Relaxed structures from a DFT study of an O vacancy near the interface of SiO2 on Si(001)

They can include metastable forms and reference structures, such as a clean host or a free molecule. Learned potentials proposed many of the starting structures, and made any amorphous part.

A periodic cell (H6O85Si166, charge -2), relaxed in r2SCAN:
257
Lattice="12.1738 0 0 0 12.1738 0 -0.3008 0.1299 29.8115" pbc="T T T"
O 12.03 0.238 0.011
O 0.92 8.337 0.04
O 5.961 6.039 0.141
Si 10.471 11.998 0.22
Si 5.223 1.886 0.364
Si 2.427 8.94 0.446
Si 6.885 10.496 0.511
Si 1.339 0.652 0.558
Si 4.486 5.501 0.693
Si 7.441 6.59 0.723
Si 11.662 7.752 0.68
O 10.413 10.456 0.688
Si 11.922 3.955 0.807
Si 9.62 3.233 0.87
Si 2.247 10.954 1.729
Si 5.993 0.077 1.773
Si 3.499 7.309 1.845
Si 7.097 8.612 1.898
Si 9.652 1.194 1.981
Si 1.024 2.419 2.031
Si 4.798 3.563 1.971
Si 8.382 4.875 2.031
Si 12.041 5.928 2.035
Si 10.832 9.512 1.972
Si 4.128 11.597 3.095
Si 7.754 0.574 3.246
Si 0.484 10.346 3.238
Si 2.916 3.061 3.282
Si 1.741 6.622 3.28
Si 5.304 7.942 3.262
Si 8.945 9.062 3.304
Si 11.435 1.737 3.412
Si 6.566 4.207 3.365
Si 10.181 5.513 3.405
Si 3.485 1.171 4.58
Si 5.943 6.1 4.641
Si 1.095 8.497 4.598
Si 4.706 9.797 4.566
Si 8.396 10.943 4.626
Si 7.195 2.374 4.672
Si 10.8 3.624 4.695
Si 2.331 4.846 4.685
Si 9.584 7.322 4.744
Si 12.058 12.095 4.721
Si 1.712 0.594 6.026
Si 5.321 1.78 5.969
Si 0.477 4.25 6.018
Si 4.156 5.462 6.031
Si 11.458 7.925 6.023
Si 2.92 9.137 5.967
Si 6.546 10.349 5.972
Si 10.2 11.514 6.038
Si 8.981 3.019 6.053
Si 7.742 6.697 6.052
Si 9.615 1.192 7.386
Si 1.087 2.425 7.379
Si 4.746 3.611 7.355
Si 8.374 4.86 7.395
Si 12.053 6.083 7.373
Si 3.536 7.312 7.358
Si 7.158 8.539 7.38
Si 10.832 9.722 7.416
Si 2.309 10.939 7.372
Si 5.944 12.159 7.361
Si 7.774 0.603 8.727
Si 11.436 1.827 8.743
Si 2.924 3.033 8.728
Si 6.551 4.236 8.747
Si 10.222 5.475 8.734
Si 1.712 6.691 8.725
Si 4.128 11.547 8.735
Si 5.351 7.906 8.751
Si 8.99 9.115 8.761
Si 0.488 10.356 8.753
Si 3.521 1.212 10.094
Si 7.193 2.428 10.108
Si 10.852 3.661 10.108
Si 2.341 4.866 10.094
Si 5.95 6.063 10.123
Si 9.596 7.271 10.118
Si 1.086 8.511 10.084
Si 4.742 9.735 10.102
Si 8.394 10.967 10.099
Si 12.058 12.195 10.111
Si 5.353 1.819 11.445
Si 11.439 7.895 11.448
Si 2.91 9.107 11.438
Si 1.705 0.63 11.482
Si 9.021 3.074 11.468
Si 0.534 4.248 11.462
Si 4.132 5.469 11.512
Si 7.779 6.648 11.501
Si 6.567 10.366 11.455
Si 10.22 11.598 11.454
Si 9.654 1.273 12.823
Si 4.777 3.616 12.848
Si -0.065 6.074 12.806
Si 7.154 8.52 12.782
Si 10.802 9.739 12.768
Si 2.297 10.932 12.77
Si 5.963 12.197 12.824
Si 1.154 2.459 12.893
Si 8.415 4.84 12.92
Si 3.501 7.321 12.853
Si 8.957 9.171 14.117
Si 0.468 10.303 14.101
Si 4.11 11.528 14.133
Si 7.801 0.726 14.157
Si 11.469 1.882 14.225
Si 10.329 5.486 14.192
Si 5.344 7.953 14.169
Si 3.023 2.989 14.289
Si 6.549 4.208 14.282
Si 1.706 6.674 14.251
Si 9.694 7.38 15.441
Si 8.347 11.045 15.432
Si -0.117 12.136 15.439
Si 5.961 6.148 15.503
Si 3.571 1.081 15.634
Si 2.489 4.874 15.604
Si 1.028 8.523 15.569
Si 4.75 9.762 15.556
Si 7.136 2.377 15.746
Si 10.91 3.697 15.655
Si 7.926 6.575 16.672
Si 10.254 11.416 16.727
Si 1.766 0.087 16.827
Si 2.81 9.333 16.829
Si 6.422 10.912 16.775
Si 8.872 3.537 16.897
Si 0.681 4.307 16.942
Si 11.225 8.442 16.889
Si 5.528 1.037 16.998
Si 4.291 5.561 17.029
O 8.273 5.048 17.16
O 10.702 9.935 17.272
O 2.302 10.799 17.344
O 0.417 5.765 17.626
H 4.778 4.341 17.744
H 10.003 0.124 17.899
O 7.835 7.606 17.941
O 1.293 0.755 18.239
O 1.06 3.34 18.21
O 3.056 8.409 18.181
O 6.882 10.155 18.175
O 9.211 3.079 18.439
O 11.323 7.822 18.402
Si 4.141 7.294 18.666
Si 7.024 8.679 18.829
Si 11.707 6.329 18.851
O 10.378 5.435 18.984
O 5.528 8.084 18.984
Si 1.612 2.092 19.072
Si 4.641 1.353 19.213
O 3.225 2.197 19.276
Si 9.666 4.124 19.6
O 4.354 12.029 19.814
O 5.691 2.121 20.191
O 0.397 6.329 20.196
O 3.719 6.715 20.152
O 7.835 8.849 20.216
O 8.403 4.636 20.44
O 0.81 1.988 20.479
O 10.759 3.387 20.497
H 2.151 11.05 20.614
O 6.087 5.77 20.805
H 2.458 7.906 21.067
Si 3.485 11.427 21.07
O 10.63 0.856 21.19
O 8.076 1.544 21.186
Si 11.556 2.196 21.212
O 8.683 11.198 21.157
Si 4.714 6.378 21.413
Si 6.591 2.063 21.539
Si 7.282 4.961 21.532
Si 8.127 9.728 21.546
Si 9.148 0.456 21.732
Si 0.568 6.956 21.672
O 1.767 8.035 21.726
O 4.229 10.139 21.701
O 6.713 3.566 22.131
O 11.386 7.715 22.088
O 3.382 0.41 22.201
O 5.043 7.73 22.22
O 4.032 5.248 22.34
O 6.738 9.812 22.352
O 9.245 9.081 22.493
O 5.901 1.097 22.648
O 0.81 5.684 22.641
Si 5.236 9.286 22.623
O 11.786 2.679 22.736
O 7.815 5.891 22.745
Si 4.379 1.153 23.233
O 3.954 2.706 23.238
O 10.008 4.631 23.186
Si 10.434 8.306 23.238
O 9.118 0.49 23.35
Si 3.916 4.262 23.625
Si 8.993 5.712 23.846
Si 11.004 3.548 23.86
O 9.772 7.099 24.094
Si 1.099 5.325 24.186
O 4.971 9.489 24.211
O 2.481 4.523 24.307
O 11.293 9.234 24.252
O 11.378 0.37 24.617
O 4.306 0.412 24.671
Si 9.884 0.973 24.693
O 10.065 2.583 24.747
O -0.074 4.347 24.741
O 5.085 4.582 24.699
O 1.159 6.702 25.006
O 1.744 12.063 25.009
O 4.931 7.127 25.131
O 8.425 5.194 25.245
Si 5.475 8.608 25.489
O 7.092 8.734 25.629
Si 0.304 12.21 25.74
Si 3.157 0.132 25.784
Si 5.016 5.699 25.879
Si 11.218 9.423 25.876
O 9.111 0.484 25.992
O 9.641 9.467 26.18
O -0.177 10.774 26.357
Si 1.158 7.409 26.464
O 2.297 8.558 26.451
O 11.902 8.157 26.63
O 3.062 1.468 26.694
Si 7.811 5.112 26.736
Si 8.128 9.346 26.734
O 0.472 1.276 26.801
O 3.725 5.368 26.766
O 6.35 5.804 26.767
O 3.318 11.04 26.768
O 4.822 9.019 26.911
O 7.516 3.575 27.078
O 7.654 10.835 27.113
Si 3.318 9.506 27.286
Si 8.427 12.221 27.396
Si 1.777 1.967 27.559
O 1.844 3.599 27.575
O 1.414 6.241 27.565
O 7.335 1.132 27.831
Si 2.531 5.065 27.811
O 8.797 5.862 27.774
O 8.135 8.397 28.017
Si 7.432 2.641 28.398
O 9.572 12.149 28.519
Si 8.718 7.123 28.834
O 2.926 9.363 28.84
O 1.805 1.346 29.037
O 8.826 2.971 29.156
H -0.123 4.264 29.204
O 3.166 5.209 29.275
O 10.242 7.472 29.338
O 6.187 2.865 29.372
H 5.414 10.23 29.459

A periodic cell (H6O85Si166), relaxed in r2SCAN:
257
Lattice="12.1738 0 0 0 12.1738 0 -0.3008 0.1299 29.8115" pbc="T T T"
O 0.979 8.345 0.004
O 5.985 6.049 0.116
Si 9.334 11.261 0.12
Si 2.479 8.968 0.397
O 10.374 10.069 0.449
Si 2.594 1.005 0.601
Si 4.49 5.542 0.643
Si 11.739 7.675 0.617
Si 7.085 10.578 0.636
Si 5.042 1.829 0.684
Si 11.882 3.861 0.689
Si 7.468 6.617 0.682
Si 9.488 3.254 0.891
O 9.895 0.277 1.048
Si 2.374 11.015 1.683
Si 3.521 7.339 1.82
Si 6.05 0.084 1.926
Si 1.153 2.412 1.913
Si 12.1 5.839 1.948
Si 7.197 8.594 1.934
Si 10.902 9.436 1.896
Si 8.41 4.964 2.05
Si 4.782 3.697 2.06
Si 9.662 1.387 2.233
Si 0.519 10.434 3.129
Si 1.755 6.632 3.242
Si 5.323 8.004 3.245
Si 4.171 11.54 3.197
Si 2.892 3.155 3.337
Si 9.043 9.094 3.322
Si 7.778 0.692 3.415
Si 11.603 1.781 3.43
Si 6.622 4.259 3.39
Si 10.258 5.548 3.378
Si 1.117 8.554 4.516
Si 3.533 1.224 4.576
Si 5.983 6.162 4.631
Si 10.887 3.674 4.684
Si 2.355 4.933 4.736
Si 9.654 7.34 4.749
Si 4.756 9.783 4.657
Si 8.428 10.962 4.655
Si 12.122 12.107 4.711
Si 7.197 2.477 4.787
Si 1.768 0.606 6.023
Si 5.326 1.834 6.026
Si 4.199 5.531 6.044
Si 7.797 6.726 6.044
Si 11.521 7.975 6.008
Si 2.915 9.147 5.972
Si 6.599 10.361 6.021
Si 10.252 11.558 6.032
Si 9.066 3.07 6.066
Si 0.514 4.309 6.054
Si 9.665 1.228 7.391
Si 1.136 2.454 7.372
Si 4.771 3.676 7.386
Si 8.428 4.899 7.405
Si 12.094 6.141 7.391
Si 3.56 7.352 7.384
Si 7.206 8.548 7.408
Si 10.872 9.758 7.408
Si 2.349 10.961 7.381
Si 5.981 12.192 7.382
Si 7.82 0.638 8.733
Si 11.486 1.856 8.744
Si 2.951 3.076 8.743
Si 10.264 5.524 8.748
Si 4.166 11.569 8.748
Si 6.599 4.271 8.757
Si 1.746 6.723 8.751
Si 5.385 7.938 8.768
Si 9.042 9.14 8.77
Si 0.521 10.392 8.757
Si -0.08 0.052 10.118
Si 3.556 1.243 10.094
Si 7.23 2.458 10.115
Si 10.891 3.694 10.106
Si 2.366 4.896 10.116
Si 5.983 6.092 10.133
Si 9.634 7.304 10.139
Si 1.116 8.547 10.095
Si 4.782 9.764 10.119
Si 8.432 10.995 10.099
Si 5.388 1.844 11.447
Si 2.942 9.135 11.444
Si 1.74 0.659 11.486
Si 9.059 3.103 11.469
Si 0.56 4.275 11.476
Si 4.165 5.493 11.522
Si 7.811 6.679 11.511
Si 11.475 7.923 11.464
Si 6.608 10.396 11.464
Si 10.255 11.624 11.459
Si 9.68 1.297 12.825
Si -0.038 6.099 12.819
Si 7.184 8.548 12.793
Si 10.83 9.766 12.775
Si 2.327 10.958 12.772
Si 5.993 12.223 12.832
Si 1.18 2.483 12.897
Si 4.804 3.636 12.852
Si 8.443 4.865 12.922
Si 3.527 7.346 12.857
Si 8.988 9.195 14.126
Si 0.497 10.324 14.101
Si 4.136 11.549 14.135
Si 7.829 0.747 14.164
Si 11.492 1.903 14.224
Si 10.352 5.508 14.198
Si 5.369 7.978 14.171
Si 3.046 3.012 14.29
Si 6.576 4.226 14.283
Si 1.734 6.695 14.258
Si 9.719 7.401 15.445
Si 8.368 11.065 15.441
Si -0.101 12.154 15.433
Si 5.976 6.165 15.497
Si 3.586 1.099 15.629
Si 2.507 4.891 15.61
Si 1.049 8.544 15.571
Si 4.77 9.781 15.559
Si 10.923 3.712 15.656
Si 7.156 2.395 15.751
Si 7.941 6.593 16.662
Si 10.276 11.438 16.732
Si 1.775 0.106 16.823
Si 2.829 9.353 16.834
Si 6.44 10.927 16.782
Si 8.887 3.556 16.91
Si 0.69 4.326 16.942
Si 11.248 8.462 16.9
Si 5.542 1.051 16.985
Si 4.308 5.575 17.028
O 8.287 5.067 17.148
O 10.728 9.957 17.27
O 2.32 10.822 17.338
O 0.415 5.786 17.614
H 4.8 4.351 17.73
H 10.027 0.152 17.899
O 7.842 7.628 17.92
O 1.276 0.771 18.225
O 1.054 3.357 18.208
O 3.069 8.425 18.181
O 6.885 10.165 18.182
O 11.345 7.843 18.41
O 9.219 3.107 18.453
Si 4.146 7.302 18.67
Si 7.03 8.683 18.826
Si 11.715 6.343 18.852
O 10.38 5.459 18.987
O 5.538 8.081 18.985
Si 1.603 2.103 19.064
Si 4.628 1.351 19.182
O 3.217 2.198 19.246
Si 9.678 4.15 19.617
O 4.349 12.018 19.766
O 3.72 6.708 20.146
O 5.665 2.129 20.159
O 0.414 6.324 20.192
O 7.846 8.826 20.211
O 0.814 1.998 20.475
O 10.775 3.415 20.512
O 8.426 4.659 20.476
H 2.144 11.012 20.539
O 6.087 5.734 20.82
Si 3.469 11.403 21.009
O 10.628 0.866 21.148
O 8.044 1.471 21.078
H 2.388 7.976 21.118
Si 11.558 2.202 21.204
O 8.754 11.141 21.159
Si 4.713 6.362 21.404
Si 6.583 2.021 21.485
Si 8.132 9.698 21.544
Si 7.277 4.925 21.555
Si 9.147 0.442 21.667
Si 0.535 6.921 21.685
O 4.207 10.121 21.666
O 1.696 8.038 21.785
O 3.347 0.392 22.134
O 6.734 3.504 22.115
O 11.306 7.594 22.103
O 5.058 7.72 22.198
O 4.021 5.242 22.339
O 6.723 9.84 22.31
O 9.184 8.999 22.532
O 5.883 1.048 22.585
O 0.812 5.647 22.644
Si 5.234 9.281 22.577
O 11.778 2.647 22.745
O 7.763 5.814 22.821
Si 4.359 1.121 23.158
O 3.946 2.677 23.188
O 9.979 4.579 23.231
O 9.07 0.551 23.282
Si 10.375 8.209 23.256
Si 3.905 4.225 23.595
Si 11.011 3.515 23.877
Si 8.946 5.627 23.912
Si 1.104 5.292 24.186
O 9.711 7.028 24.161
O 11.273 9.142 24.238
O 4.977 9.461 24.175
O 2.481 4.48 24.304
O 11.298 0.261 24.567
O 4.275 0.365 24.593
Si 9.844 0.953 24.636
O 5.071 4.525 24.687
O 10.107 2.539 24.792
O -0.069 4.32 24.754
O 1.7 11.996 24.949
O 1.17 6.663 25.024
O 4.822 7.078 25.092
O 8.396 5.048 25.312
Si 5.441 8.533 25.425
O 7.068 8.521 25.573
Si 0.255 12.147 25.669
Si 3.121 12.27 25.694
Si 4.969 5.658 25.84
Si 11.185 9.373 25.849
O 8.998 0.48 25.905
O 9.596 9.453 26.122
O -0.206 10.724 26.329
Si 1.131 7.384 26.469
O 2.256 8.55 26.485
O 3.013 1.462 26.572
O 11.863 8.116 26.632
Si 8.073 9.262 26.616
O 0.413 1.259 26.689
O 6.299 5.804 26.734
O 3.314 11.037 26.722
Si 7.724 5.047 26.779
O 3.7 5.318 26.758
O 7.443 10.739 26.837
O 4.817 8.993 26.853
O 7.327 3.554 27.25
Si 3.325 9.502 27.238
Si 8.219 12.112 27.193
Si 1.719 1.948 27.424
O 1.811 3.575 27.557
O 1.4 6.229 27.592
O 7.159 1.015 27.744
Si 2.505 5.039 27.794
O 8.726 5.819 27.8
O 8.159 8.426 27.994
Si 7.088 2.477 28.431
O 9.276 11.791 28.376
Si 8.741 7.13 28.792
O 3.026 9.397 28.828
O 1.729 1.259 28.879
H -0.186 4.247 29.094
O 5.631 2.503 29.173
H 6.013 10.475 29.197
O 3.172 5.157 29.266
O 10.276 7.417 29.302
O 8.315 2.739 29.451

A periodic cell (H6O85Si166, charge +1, net moment 1 μB), relaxed in r2SCAN:
257
Lattice="12.1738 0 0 0 12.1738 0 -0.3008 0.1299 29.8115" pbc="T T T"
O 0.983 8.346 0.013
O 5.988 6.051 0.123
Si 9.345 11.264 0.119
Si 2.483 8.971 0.393
O 10.381 10.068 0.452
Si 2.601 1.015 0.598
Si 4.491 5.546 0.64
Si 11.741 7.676 0.616
Si 7.093 10.582 0.632
Si 5.052 1.837 0.683
Si 11.883 3.867 0.687
Si 7.473 6.621 0.679
Si 9.488 3.257 0.891
O 9.908 0.274 1.056
Si 2.379 11.021 1.691
Si 3.526 7.344 1.827
Si 6.058 0.088 1.925
Si 1.153 2.418 1.915
Si 7.202 8.599 1.934
Si 10.904 9.439 1.899
Si 12.105 5.841 1.957
Si 4.786 3.702 2.065
Si 8.413 4.967 2.051
Si 9.667 1.389 2.233
Si 0.525 10.434 3.129
Si 1.761 6.636 3.244
Si 5.329 8.008 3.246
Si 4.179 11.543 3.196
Si 2.897 3.156 3.338
Si 9.046 9.094 3.323
Si 7.783 0.694 3.417
Si 11.606 1.786 3.433
Si 6.626 4.264 3.393
Si 10.259 5.55 3.381
Si 1.124 8.558 4.526
Si 3.543 1.226 4.582
Si 5.987 6.165 4.637
Si 10.892 3.677 4.692
Si 2.357 4.933 4.742
Si 4.763 9.787 4.662
Si 8.435 10.966 4.659
Si -0.045 12.111 4.714
Si 7.203 2.478 4.789
Si 9.657 7.343 4.753
Si 1.774 0.608 6.025
Si 5.333 1.839 6.031
Si 4.203 5.532 6.047
Si 7.802 6.729 6.048
Si 11.525 7.978 6.011
Si 2.923 9.151 5.976
Si 6.606 10.365 6.023
Si 10.258 11.563 6.034
Si 9.069 3.072 6.071
Si 0.518 4.313 6.06
Si 9.671 1.232 7.397
Si 1.141 2.455 7.377
Si 4.776 3.678 7.394
Si 8.431 4.903 7.411
Si 12.096 6.145 7.397
Si 3.565 7.355 7.388
Si 7.212 8.553 7.413
Si 10.879 9.762 7.412
Si 2.358 10.964 7.388
Si 5.989 12.196 7.387
Si 7.824 0.643 8.738
Si 11.491 1.861 8.748
Si 2.956 3.077 8.748
Si 6.606 4.275 8.762
Si 10.269 5.526 8.752
Si 1.753 6.725 8.754
Si 5.392 7.94 8.772
Si 9.047 9.146 8.772
Si 0.526 10.397 8.759
Si 4.171 11.575 8.753
Si -0.074 0.056 10.121
Si 3.563 1.246 10.102
Si 7.235 2.462 10.121
Si 10.896 3.697 10.111
Si 2.369 4.897 10.119
Si 5.988 6.095 10.137
Si 9.637 7.309 10.139
Si 1.123 8.55 10.095
Si 4.788 9.769 10.122
Si 8.439 11 10.102
Si 2.946 9.14 11.448
Si 1.742 0.664 11.49
Si 5.394 1.849 11.453
Si 9.065 3.106 11.473
Si 0.567 4.277 11.481
Si 4.173 5.493 11.524
Si 7.818 6.683 11.515
Si 11.48 7.927 11.465
Si 6.612 10.403 11.468
Si 10.258 11.632 11.461
Si 6 0.055 12.837
Si 9.685 1.302 12.831
Si -0.032 6.104 12.816
Si 7.188 8.553 12.791
Si 10.836 9.772 12.77
Si 2.333 10.963 12.775
Si 1.186 2.486 12.903
Si 4.808 3.64 12.858
Si 8.448 4.868 12.924
Si 3.534 7.347 12.855
Si 8.993 9.204 14.128
Si 0.497 10.331 14.106
Si 4.138 11.555 14.139
Si 7.833 0.754 14.169
Si 11.496 1.909 14.228
Si 10.362 5.51 14.202
Si 5.374 7.982 14.177
Si 3.052 3.014 14.296
Si 6.585 4.229 14.288
Si 1.741 6.696 14.262
Si 9.725 7.406 15.436
Si 8.37 11.069 15.443
Si -0.098 12.161 15.437
Si 5.98 6.167 15.497
Si 3.592 1.103 15.635
Si 2.515 4.894 15.614
Si 1.052 8.545 15.565
Si 4.773 9.787 15.557
Si 10.93 3.718 15.662
Si 7.16 2.399 15.758
Si 7.949 6.6 16.669
Si 10.277 11.446 16.739
Si 1.778 0.112 16.83
Si 2.83 9.354 16.842
Si 6.441 10.935 16.79
Si 8.894 3.561 16.917
Si 11.249 8.466 16.909
Si 5.546 1.058 16.996
Si 0.697 4.333 16.951
Si 4.317 5.577 17.036
O 8.294 5.074 17.142
O 10.736 9.963 17.265
O 2.32 10.823 17.335
O 0.421 5.796 17.614
H 4.809 4.346 17.726
H 10.027 0.155 17.908
O 7.85 7.64 17.918
O 1.279 0.778 18.226
O 1.06 3.362 18.212
O 3.073 8.422 18.179
O 6.89 10.171 18.184
O 11.344 7.845 18.412
O 9.222 3.113 18.457
Si 4.152 7.303 18.679
Si 7.036 8.69 18.833
Si 11.722 6.346 18.86
O 10.388 5.458 18.984
O 5.543 8.087 18.978
Si 1.608 2.108 19.072
Si 4.63 1.354 19.195
O 3.222 2.204 19.245
Si 9.684 4.153 19.625
O 4.348 12.02 19.766
O 5.67 2.132 20.164
O 0.423 6.333 20.195
O 3.727 6.711 20.151
O 7.851 8.831 20.214
O 0.82 2.001 20.48
O 10.785 3.418 20.513
O 8.432 4.667 20.477
H 2.146 11.014 20.545
O 6.092 5.738 20.822
Si 3.472 11.404 21.016
O 10.632 0.869 21.148
O 8.05 1.476 21.078
H 2.397 7.989 21.134
Si 11.563 2.203 21.21
O 8.757 11.145 21.159
Si 4.719 6.363 21.412
Si 6.59 2.025 21.492
Si 7.282 4.931 21.558
Si 8.138 9.703 21.55
Si 9.152 0.445 21.669
Si 0.542 6.926 21.692
O 4.213 10.121 21.667
O 1.699 8.046 21.794
O 3.355 0.397 22.137
O 6.741 3.509 22.117
O 11.31 7.595 22.105
O 5.062 7.723 22.202
O 4.026 5.243 22.344
O 6.728 9.842 22.314
O 9.191 9.005 22.535
O 5.889 1.052 22.59
O 0.82 5.649 22.646
Si 5.239 9.284 22.582
O 11.781 2.649 22.75
O 7.769 5.821 22.822
Si 4.366 1.125 23.163
O 3.951 2.679 23.192
O 9.985 4.584 23.232
O 9.074 0.554 23.284
Si 10.381 8.213 23.26
Si 3.91 4.227 23.602
Si 11.014 3.519 23.881
Si 8.953 5.633 23.912
Si 1.109 5.294 24.189
O 9.716 7.034 24.165
O 11.281 9.146 24.24
O 4.982 9.464 24.18
O 2.487 4.484 24.312
O 11.3 0.265 24.572
O 4.281 0.367 24.598
Si 9.847 0.958 24.637
O 5.076 4.526 24.693
O 10.109 2.544 24.795
O -0.064 4.323 24.757
O 1.173 6.665 25.028
O 1.705 12.002 24.953
O 4.827 7.08 25.099
O 8.402 5.053 25.312
Si 5.446 8.536 25.429
O 7.073 8.523 25.577
Si 0.259 12.151 25.671
Si 3.126 12.275 25.696
Si 4.975 5.66 25.845
O 8.998 0.485 25.907
Si 11.192 9.378 25.851
O 9.602 9.458 26.125
O -0.2 10.728 26.334
Si 1.133 7.388 26.47
O 2.26 8.553 26.49
O 3.019 1.466 26.577
O 11.867 8.12 26.637
Si 8.08 9.265 26.616
O 0.416 1.262 26.695
O 6.305 5.803 26.742
O 3.317 11.043 26.729
Si 7.73 5.047 26.777
O 3.708 5.322 26.768
O 7.449 10.74 26.847
O 4.822 8.997 26.858
O 7.336 3.553 27.249
Si 3.33 9.506 27.236
Si 8.225 12.114 27.194
Si 1.722 1.953 27.421
O 1.812 3.579 27.563
O 1.404 6.235 27.597
O 7.163 1.012 27.754
Si 2.507 5.043 27.794
O 8.732 5.813 27.805
O 8.168 8.427 27.996
Si 7.093 2.478 28.428
O 9.285 11.798 28.379
Si 8.746 7.129 28.787
O 3.03 9.402 28.831
O 1.733 1.267 28.883
H -0.177 4.252 29.095
O 5.636 2.51 29.176
H 6.016 10.477 29.197
O 3.169 5.16 29.272
O 10.28 7.413 29.308
O 8.316 2.74 29.456
